Relaxed point defects in ErCu2Si2 (I4/mmm)

Each is one defect in a periodic cell, named by the atoms that it adds and removes. Nearby atoms may have rearranged, and its site needn't be the most stable one. Unless it was free, the lattice is the bulk crystal's, which may come from another functional.

One interstitial H atom (Cu4Er2HSi4), relaxed in PBE with the lattice free:
11
Lattice="4.0051 4.0027 -0.0011 4.0064 -4.004 0.0019 2.0028 -2.0001 -4.9529" pbc="T T T"
H 8.009 -2.277 -4.125
Si 4.003 -3.892 -3.85
Si 4.01 -0.034 -3.856
Cu 6.008 -4.034 -2.574
Cu 6.01 -0.022 -2.564
Cu 3.998 -1.965 -2.51
Cu 8.019 -1.908 -2.472
Si 6 -2.034 -1.267
Si 6.018 1.986 -1.24
Er 4.014 -3.979 -0.083
Er 3.996 0.019 -0.104
